Relaxed point defects in Mg6In2N (P4/mmm)

Each is one defect in a periodic cell, named by the atoms that it adds and removes. Nearby atoms may have rearranged, and its site needn't be the most stable one. Unless it was free, the lattice is the bulk crystal's, which may come from another functional.

One N vacancy (In12Mg36N5), relaxed in r2SCAN:
53
Lattice="-4.4152 -4.4152 8.7825 8.8303 8.8303 0 -13.2455 0 0" pbc="T T T"
Mg -10.927 0.005 0
N -8.788 0.006 0
Mg -6.623 0 0
Mg -8.801 2.216 0
Mg -4.448 2.201 0
Mg 0.012 2.308 0
Mg -6.635 4.397 0
N -4.42 4.381 0
Mg -2.208 4.415 0
N 0.005 4.45 0
Mg 2.219 4.433 0
N 4.415 4.415 0
Mg -4.427 6.522 0
Mg 0.033 6.63 0
Mg 4.386 6.614 0
N 4.373 8.825 0
Mg 6.511 8.826 0
Mg -8.793 -0.002 2.116
Mg -4.452 0.002 2.116
Mg 0 0 2.149
Mg -4.41 4.379 2.109
Mg 4.415 4.415 2.103
Mg -0.005 4.451 2.109
In -11.075 2.161 2.271
In -6.626 2.208 2.323
In -2.169 2.157 2.266
In 2.211 6.622 2.323
In -2.246 6.673 2.266
In 6.66 6.669 2.271
Mg -13.249 -2.212 4.403
Mg -8.83 -2.208 4.391
Mg -11.03 0.006 4.408
Mg -6.623 0 4.417
Mg -2.216 -0.006 4.408
Mg -8.834 2.203 4.38
Mg -4.415 2.208 4.391
Mg 0.004 2.212 4.403
Mg -6.614 4.421 4.375
Mg -2.208 4.415 4.365
Mg 2.199 4.409 4.375
Mg 4.419 6.627 4.38
In -15.49 -2.254 6.512
In -6.584 -2.258 6.517
In -11.041 -2.207 6.46
In -2.204 2.207 6.46
In -6.662 2.258 6.517
In 2.245 2.254 6.512
Mg 4.415 4.415 6.634
Mg -8.825 -0.036 6.673
Mg -4.42 0.036 6.673
Mg 0 0 6.68
Mg -4.378 4.413 6.666
Mg -0.037 4.417 6.666
